Relaxed structures: amorphous Ga45Al27Zn18Si10 oxide

A learned potential made each cell by melting and quenching, and DFT then relaxed it at 0 K.

A cell of the glass, with its volume free (Al11Ga19O60Si4Zn7), relaxed in r2SCAN+rVV10:
101
Lattice="10.4991 0 0 0 10.4991 0 0 0 10.4991" pbc="T T T"
Al 4.135 1.285 0.101
Ga 4.791 4.533 0.103
Al 1.751 6.16 0.479
O 5.728 0.912 0.631
O 3.685 2.912 0.607
Ga 8.907 6.982 0.736
O 2.839 0.347 0.912
O 1.06 4.32 0.921
O 3.39 5.347 1.077
Si 1.346 1.01 1.242
Al 7.604 3.788 1.157
O 8.598 5.229 1.201
Zn 9.046 9.885 1.235
O 4.537 8.29 1.515
O 5.94 4.085 1.633
O 0.456 10.279 1.856
Ga 2.598 3.619 1.958
Ga 10.052 4.271 1.993
O 8.839 2.885 2.113
O 1.69 6.873 2.167
O 8.718 7.952 2.288
O 1.441 2.173 2.352
Zn 3.88 6.702 2.402
Zn 3.567 9.681 2.38
O 8.42 0.113 2.896
Ga 5.472 3.239 3.192
O 2.54 4.637 3.545
Zn 6.612 10.375 3.461
O 10.441 5.066 3.62
Al 1.438 6.029 3.626
Ga 8.722 1.732 3.702
O 6.677 1.966 3.723
O 3.824 2.505 3.686
Ga 0.427 9.84 3.702
O 4.751 10.225 3.831
Si 8.463 7.873 3.928
O 2.247 9.441 3.94
O 4.336 6.848 4.254
O 7.134 8.694 4.363
O 9.908 8.493 4.524
O 10.371 0.886 4.579
O 5.981 4.253 4.643
O 8.321 6.435 4.674
Ga 4.191 1.041 4.908
O 8.628 3.218 4.921
Ga 3.159 8.139 4.928
Ga 2.657 3.425 4.984
O 1.716 6.928 5.105
Al 9.942 4.317 5.167
Al 6.864 2.756 5.473
O 0.845 3.278 5.53
Ga 4.935 5.524 5.461
O 7.599 1.035 5.827
O 2.59 1.432 5.858
Al 0.737 1.549 5.925
Zn 0.097 7.349 6.022
Zn 6.306 8.301 6.027
O 5.189 2.006 6.097
O 3.558 4.471 6.189
O 4.366 8.817 6.255
O 9.851 5.458 6.518
Ga 7.973 6.148 6.547
O 6.085 6.346 6.606
O 6.931 3.472 7.168
O 7.875 7.908 7.288
Si 7.975 0.916 7.354
O 0.791 0.819 7.544
O 3.394 6.73 7.547
Si 3.817 8.276 7.73
O 8.855 10.146 7.784
Ga 2.551 1.3 7.855
O 9.051 2.053 7.906
Ga 5.372 2.515 7.881
Ga 3.121 4.86 7.984
O 0.02 7.564 7.961
O 2.533 9.271 7.991
O 2.142 3.083 8.263
O 6.675 1.062 8.384
Ga 8.25 3.681 8.519
O 8.194 5.588 8.455
Al 9.029 8.588 8.543
Ga 10.224 5.77 8.69
O 4.098 1.236 8.809
O 4.691 4.064 8.772
Zn 6.673 6.933 8.86
O 4.963 8.473 8.876
Ga 10.075 0.743 9.061
O 9.989 3.995 9.237
O 1.728 5.279 9.219
Ga 1.343 8.43 9.152
Al 1.121 3.513 9.662
O 10.431 9.455 9.659
O 8.089 8.012 9.962
Al 7.068 1.266 10.125
O 7.307 3.076 10.077
O 5.465 6.266 10.225
O 2.613 7.59 10.197
O 0.842 1.702 10.296
O 8.652 0.654 10.371
O 0.051 6.691 10.423
Al 4.412 7.696 10.389

A cell of the glass, with its volume free (Al11Ga17O57Si4Zn7), relaxed in r2SCAN+rVV10:
96
Lattice="10.4395 0 0 0 10.4395 0 0 0 10.4395" pbc="T T T"
Al 4.19 9.153 0.416
O 6.273 1.548 0.492
O 3.877 2.602 0.509
O 3.087 7.688 0.635
Al 8.014 1.115 0.691
O 7.329 6.026 0.723
Ga 2.073 3.029 0.849
Si 4.831 1.503 1.29
O 9.358 7.998 1.337
O 5.489 8.246 1.381
O 4.097 0.12 1.451
O 2.288 4.783 1.89
Ga 2.878 6.521 1.999
O 8.5 1.441 2.328
Ga 7.725 6.105 2.499
O 1.766 2.441 2.656
Zn 7.043 2.596 2.828
O 5.201 1.861 2.858
Ga 10.232 7.976 2.9
O 1.319 9.999 3.022
O 1.579 7.361 3.12
Al 5.43 8.167 3.093
O 6.997 4.524 3.153
O 4.345 6.56 3.216
O 9.499 6.216 3.251
Ga 2.27 3.996 3.544
Al 1.66 1.071 3.757
O 6.86 7.216 3.771
Al 2.294 8.811 3.848
O 4.014 9.082 3.777
O 6.401 9.693 3.797
Zn 9.232 0.617 3.935
Ga 4.906 0.349 4.072
O 9.314 9.08 4.063
O 3.805 3.982 4.544
Ga 7.645 8.673 4.729
O 3.156 1.025 4.757
O 7.167 2.531 4.797
Ga 4.608 5.648 4.78
Al 10.109 5.582 4.772
O 0.389 1.45 4.925
Al 7.249 4.263 4.859
O 1.256 4.762 4.911
O 8.877 4.525 5.309
O 1.841 8.833 5.527
O 8.373 0.601 5.807
O 5.499 1.084 5.843
Zn 4.113 2.473 5.822
O 6.054 5.111 5.86
O 10.089 6.776 6.045
Si 7.071 1.58 6.159
O 3.528 6.345 6.164
Zn 2.957 10.183 6.384
Ga 2.327 4.887 6.505
O 7.568 8.466 6.572
Ga 0.469 1.5 6.75
Ga 0.985 7.867 6.791
O 4.486 9.139 6.879
Zn 8.968 4.056 7.144
O 7.314 2.856 7.224
O 3.336 3.523 7.211
Ga 8.737 7.283 7.402
Ga 8.664 10.076 7.448
Al 4.007 7.538 7.469
O 9.989 8.773 7.517
O 1.932 0.761 7.616
O 0.067 3.095 7.575
O 1.154 5.508 7.74
Ga 6.157 5.252 7.784
O 7.042 0.515 7.867
O 8.036 5.572 7.961
O 2.35 7.802 8.098
Ga 5.311 10.233 8.125
O 9.954 0.803 8.316
O 5.257 6.706 8.385
O 4.837 1.565 8.556
Ga 6.64 2.283 8.966
Ga 3.929 3.184 8.986
O 5.667 3.968 9.03
Al 10.024 2.518 9.24
Al 1.312 0.27 9.289
Si 1.109 5.178 9.322
O 8.553 7.671 9.351
O 5.382 9.125 9.533
O 2.364 4.17 9.71
O 10.184 4.34 9.787
Al 1.865 8.111 9.832
O 2.737 9.763 9.791
O 8.365 2.37 9.884
Zn 8.751 5.659 10.006
O 0.396 9.205 9.967
O 0.968 6.564 10.107
O 0.97 1.84 10.218
Zn 6.346 7.508 10.205
Si 9.303 8.752 10.37
O 8.386 10.057 10.402

A cell of the glass, with its volume free (Al11Ga19O61Si4Zn8), relaxed in r2SCAN+rVV10:
103
Lattice="10.6844 0 0 0 10.6844 0 0 0 10.6844" pbc="T T T"
O 0.161 10.136 0.095
Al 9.004 9.484 0.175
O 3.268 3.182 0.369
O 5.16 5.956 0.409
O 0.527 2.119 0.52
O 2.96 10.461 0.468
O 2.072 7.582 0.594
O 9.857 7.93 0.619
Si 1.638 3.351 0.77
Ga 5.002 4.14 0.938
Ga 6.651 6.912 0.923
O 8.085 5.777 1.149
O 8.585 2.495 1.165
O 6.394 0.852 1.292
Zn 4.589 0.293 1.573
Ga 2.696 8.98 1.585
Al 9.587 6.641 1.717
Zn 0.144 0.496 1.803
Ga 8.669 4.166 1.906
O 9.077 10.283 1.87
O 10.321 5.055 1.953
O 4.461 9.024 2.083
Ga 7.943 0.944 2.337
O 1.862 3.548 2.409
O 5.548 4.33 2.609
O 6.591 7.424 2.738
O 4.203 1.591 2.924
O 1.713 8.949 3.128
O 1.421 0.888 3.203
Zn 0.903 4.957 3.379
O 9.422 7.149 3.404
Al 5.081 8.071 3.365
Ga 2.677 2.282 3.564
O 8.004 4.092 3.661
O 4.072 6.723 3.767
O 7.105 0.57 3.88
O 9.503 1.859 4.012
Al 6.344 4.524 4.107
Si 1.618 10.215 4.109
Ga 7.744 7.27 4.166
Zn 5.526 1.603 4.28
Al 9.142 3.37 4.818
O 1.815 5.963 4.825
O 5.542 8.879 4.837
O 10.414 4.526 4.858
Zn 10.138 8.266 4.855
O 0.232 10.005 4.94
O 2.832 10.552 5.099
O 5.746 3.327 5.195
Si 3.325 6.476 5.153
O 2.974 2.793 5.302
O 6.874 5.954 5.27
O 8.189 8.594 5.308
Ga 7.128 10.118 5.347
Ga 10.012 0.857 5.475
O 5.597 0.442 5.91
Ga 4.168 9.549 5.913
O 4.022 5.343 6.123
Ga 0.486 5.559 6.129
O 3.339 7.8 6.142
Al 4.315 3.599 6.166
O 8.565 0.249 6.429
O 0.56 1.831 6.438
O 10.677 7.301 6.439
O 8.906 3.166 6.571
Zn 2.473 1.399 6.777
Si 6.982 6.079 6.986
O 8.448 6.416 7.512
O 3.817 10.404 7.536
O 4.389 2.574 7.607
O 0.668 4.449 7.64
O 6.481 4.655 7.552
Ga 5.474 0.785 7.71
Al 10.38 2.862 7.66
Zn 4.046 6.815 7.733
O 6 7.209 7.658
Al 9.733 7.516 7.937
Ga 7.688 3.405 7.999
O 6.668 9.89 8.128
Ga 8.434 10.665 8.254
O 7.044 1.721 8.371
O 10.238 1.313 8.734
O 2.276 1.643 8.848
O 9.313 9.033 8.795
O 2.934 5.826 8.875
O 1.725 9.389 8.914
Al 6.235 8.444 8.987
Al 1.255 5.391 9.052
O 0.248 6.839 9.061
O 9.163 3.434 9.16
Ga 1.043 0.399 9.421
Ga 3.92 2.419 9.435
O 4.517 8.35 9.445
Ga 3.515 9.919 9.364
O 4.879 0.736 9.613
O 8.369 0.486 10.153
O 5.689 3.152 10.237
Ga 0.727 8.298 10.173
Ga 6.57 1.45 10.277
Al 9.518 2.075 10.292
Zn 3.599 6.798 10.421
O 1.132 4.532 10.529
O 7.193 8.318 10.5

A cell of the glass, with its volume free (Al11Ga19O60Si4Zn7), relaxed in r2SCAN+rVV10:
101
Lattice="10.7047 0 0 0 10.7047 0 0 0 10.7047" pbc="T T T"
Zn 3.454 8.627 0.305
Ga 8.285 10.678 0.364
O 7.492 6.223 0.465
O 10.352 6.284 0.539
O 5.522 8.281 0.498
O 9.876 3.761 0.668
O 4.128 2.082 0.768
Zn 2.656 0.99 0.985
O 3.994 4.751 1.083
O 2.424 7.044 1.138
Ga 10.14 2.05 1.247
O 7.969 9.152 1.333
Zn 5.879 1.848 1.39
Ga 8.835 5.444 1.464
O 3.361 10.015 1.591
Al 0.766 7.04 1.675
Al 6.625 7.589 1.778
O 8.745 1.081 1.995
O 1.116 1.742 2.077
O 0.243 8.597 2.351
Si 4.872 4.899 2.459
O 5.836 6.148 2.492
O 5.758 3.513 2.638
Ga 9.153 8.717 2.681
O 6.028 0.553 2.793
O 8.191 7.159 2.805
O 0.754 5.767 2.907
Ga 4.654 9.979 2.878
O 8.813 4.724 3.143
O 5.858 8.625 3.225
Al 7.679 0.694 3.339
Si 0.926 1.897 3.724
O 3.784 5.09 3.692
Zn 1.588 9.343 3.802
Al 2.23 5.881 3.863
O 10.616 3.073 3.951
O 8.279 9.832 4.091
O 0.385 0.429 4.183
Al 10.406 4.803 4.151
O 3.369 10.401 4.195
Al 6.336 3.094 4.274
Ga 7.819 5.928 4.288
O 2.458 7.566 4.331
O 7.685 1.989 4.47
O 2.289 2.243 4.59
Al 6.629 8.828 4.795
Al 3.678 1.193 5.036
O 6.554 4.689 4.989
O 5.05 2.26 5.084
O 1.353 5.046 5.163
O 9.568 6.024 5.19
O 0.047 8.768 5.151
Ga 9.831 10.319 5.241
O 7.105 7.283 5.4
Zn 4.849 5.357 5.548
O 5.79 9.825 5.894
Ga 2.053 3.625 6.042
Ga 2.632 7.667 6.135
Ga 10.342 7.304 6.231
Zn 8.027 2.014 6.425
O 9.104 3.593 6.47
O 3.779 4.067 6.529
O 8.882 0.229 6.642
O 4.253 6.895 6.58
O 3.712 1.001 6.809
Ga 4.735 2.57 7.149
O 2.757 9.233 7.118
Ga 4.469 10.047 7.115
Zn 7.566 6.728 7.175
O 1.156 7.298 7.286
O 1.171 2.813 7.364
O 9.064 7.954 7.385
O 6.427 2.103 7.705
Si 8.998 4.049 7.993
Ga 9.072 9.669 7.965
O 7.621 5.027 8.141
Ga 4.543 7.168 8.384
O 0.184 10.003 8.362
Al 1.714 8.609 8.47
O 10.169 4.948 8.646
O 6.428 7.224 8.702
O 4.844 9.267 8.734
O 8.75 2.732 8.946
O 3.872 2.839 8.86
Ga 2.047 2.914 8.903
Al 7.111 2.342 9.324
O 2.898 7.424 9.283
O 7.952 9.744 9.392
O 4.646 5.562 9.477
Ga 6.623 5.509 9.701
Ga 6.373 8.845 9.677
Si 0.692 0.04 9.754
O 1.589 1.389 9.911
O 1.788 4.479 10.061
O 1.682 9.489 10.098
O 6.361 3.68 10.23
Al 0.051 4.846 10.249
Ga 4.519 3.522 10.422
Ga 3.026 5.877 10.516
O 6.943 1.146 10.601
O 10.113 0.474 10.688

A cell of the glass, with its volume free (Al11Ga17O57Si4Zn7), relaxed in r2SCAN+rVV10:
96
Lattice="10.5083 0 0 0 10.5083 0 0 0 10.5083" pbc="T T T"
O 2.601 10.466 0.049
O 6.957 1.354 0.135
Ga 0.61 5.936 0.078
Al 2.951 1.747 0.187
O 9.508 4.945 0.325
O 0.533 7.871 0.394
O 2.86 8.204 0.974
Al 4.056 9.839 0.992
Zn 6.936 9.988 0.991
Ga 5.905 2.305 1.249
O 7.039 5.657 1.174
O 8.61 9.082 1.276
O 4.387 1.184 1.435
O 4.991 3.895 1.479
O 4.611 6.581 1.555
Si 5.601 5.33 1.847
O 2.096 2.052 1.886
Ga 8.496 4.662 1.859
O 1.209 5.845 1.922
O 7.539 3.071 2.102
Al 1.739 7.496 2.293
O 4.654 9.243 2.52
Ga 9.616 9.494 2.701
O 6.871 0.42 2.797
O 9.839 0.811 2.841
O 10.078 3.523 2.792
Ga 0.673 2.088 3.015
Zn 3.409 1.615 3.214
Ga 8.177 1.726 3.15
Al 0.245 5.077 3.151
O 9.168 5.917 3.167
Al 4.602 7.554 3.165
O 0.403 8.258 3.24
O 5.692 5.731 3.479
O 2.938 7.167 3.664
Al 5.666 10.039 3.807
O 8.599 8.981 4.177
O 4.463 0.716 4.421
Ga 9.502 7.332 4.371
O 6.279 3.39 4.542
O 5.571 8.297 4.456
O 1.614 2.014 4.652
O 0.949 5.309 4.672
Si 5.468 4.748 4.811
O 8.46 1.67 5.012
O 3.877 4.63 4.999
Ga 2.609 5.942 5.107
Ga 8.292 10.364 5.401
O 6.473 10.367 5.497
Ga 7.42 2.957 5.968
Al 4.954 0.897 6.112
O 6.118 5.441 6.148
O 9.415 6.743 6.079
Si 1.829 2.19 6.271
Ga 5.502 8.602 6.284
O 8.647 4.234 6.375
O 1.971 8.932 6.43
Zn 0.077 5.068 6.475
O 3.412 1.86 6.617
O 4.142 7.353 6.619
O 9.34 9.685 6.735
Ga 7.847 5.967 6.788
O 1.469 3.623 6.936
O 1.95 6.325 6.862
O 5.947 2.225 6.96
O 6.997 7.795 7.014
O 0.863 1.168 7.144
Ga 0.622 9.86 7.167
O 4.699 10.022 7.222
Si 2.677 7.739 7.253
Zn 4.954 5.846 7.69
Ga 8.028 9.001 7.909
Ga 4.434 2.768 7.976
O 3.757 4.406 8.123
O 7.372 0.14 8.37
Al 2.003 4.349 8.623
O 7.823 5.435 8.584
O 0.263 5.068 8.677
O 9.01 2.728 8.921
O 2.878 7.988 8.866
O 0.59 9.304 8.89
Zn 5.407 0.096 8.957
Zn 0.327 1.76 9.094
Al 9.163 4.449 9.113
O 5.288 6.533 9.42
O 8.466 8.032 9.365
Al 8.2 1.273 9.451
O 4.403 1.794 9.497
O 1.875 2.766 9.621
Zn 7.123 6.708 9.912
O 2.354 5.572 10.001
Al 1.873 8.9 10.033
O 9.65 0.494 10.077
Ga 9.684 9.099 10.231
Ga 3.743 6.785 10.321
O 5.409 9.414 10.468

A cell of the glass, with its volume free (Al11Ga19O61Si4Zn8), relaxed in r2SCAN+rVV10:
103
Lattice="10.7713 0 0 0 10.7713 0 0 0 10.7713" pbc="T T T"
Al 8.074 4.043 0.017
O 0.714 7.518 0.192
Zn 5.676 9.967 0.228
O 9.086 0.189 0.402
Ga 0.514 2.971 0.639
O 9.176 5.553 0.585
Ga 3.158 4.47 0.891
O 4.498 3.259 1.024
O 3.012 8.469 1.108
O 7.132 4.477 1.439
Ga 8.693 9.301 1.387
Ga 4.705 7.421 1.459
O 1.439 4.26 1.634
O 6.814 9.835 1.77
Al 9.339 1.099 1.88
O 3.854 5.84 1.869
Ga 8.01 6.017 2.048
O 0.032 2.071 2.177
Zn 6.239 2.904 2.272
O 6.235 6.851 2.449
O 8.723 7.714 2.426
O 7.814 1.621 2.534
O 9.707 10.35 2.709
Ga 2.756 9.33 2.757
O 2.982 0.295 2.987
Al 6.839 0.267 3.126
Zn 1.093 5.348 3.224
Zn 5.206 5.288 3.176
O 5.375 1.202 3.353
O 4.202 8.28 3.357
Zn 7.099 8.195 3.519
Ga 1.191 2.417 3.621
O 3.04 2.714 3.694
O 1.215 8.981 3.715
Si 3.863 1.306 3.927
O 5.998 3.864 4.008
O 8.359 5.305 3.983
Al 0.005 10.245 4.043
O 10.621 6.588 4.21
O 2.498 6.375 4.265
O 7.326 9.883 4.335
O 0.741 0.954 4.618
O 0.96 3.971 4.658
Si 3.778 7.367 4.667
Si 9.183 6.361 4.944
Al 7.424 4.059 4.975
Ga 1.238 7.616 5.026
O 5.011 6.45 5.111
O 8.215 7.614 5.319
O 8.154 2.588 5.456
O 9.968 9.691 5.462
O 3.789 1.042 5.555
O 3.023 8.302 5.743
Ga 2.374 3.989 5.83
Al 8.225 9.386 5.834
Zn 1.797 0.779 6.229
O 4.179 3.803 6.244
O 9.458 5.543 6.374
O 6.975 4.982 6.504
Ga 5.193 5.277 6.556
O 0.526 7.555 6.718
O 7.185 10.531 6.717
Ga 7.596 1.593 6.815
Al 10.676 9.176 7.026
O 2.184 2.525 7.057
Al 4.105 2.105 7.175
O 2.044 5.413 7.155
O 1.294 10.119 7.35
O 5.846 1.712 7.536
Ga 0.202 5.774 7.494
Zn 3.037 9.248 7.511
O 9.067 9.097 7.606
Ga 8.146 5.801 7.838
O 4.955 8.884 7.81
Ga 5.665 10.595 7.861
O 3.655 0.419 8.104
O 8.856 1.694 8.197
O 4.706 6.106 8.185
O 0.242 3.96 8.33
O 7.145 7.247 8.485
Ga 2.932 6.091 8.66
Al 9.53 3.177 8.79
Ga 2.03 3.342 8.796
O 9.849 6.498 8.774
Al 5.456 7.582 8.85
O 3.956 2.938 8.856
O 8.193 4.352 8.985
Ga 8.062 8.811 9.04
O 2.67 7.83 9.203
O 6.838 10.196 9.385
Ga 2.827 0.584 9.821
Zn 8.003 1.019 9.864
O 2.446 4.883 9.941
O 1.662 2.111 10.186
Ga 5.094 2.43 10.255
O 1.692 10.013 10.299
O 6.922 2.537 10.471
Al 9.932 6.879 10.491
O 9.619 2.989 10.608
O 5.333 7.971 10.573
O 8.848 8.287 10.581
Si 1.953 8.453 10.574
O 4.482 0.664 10.675
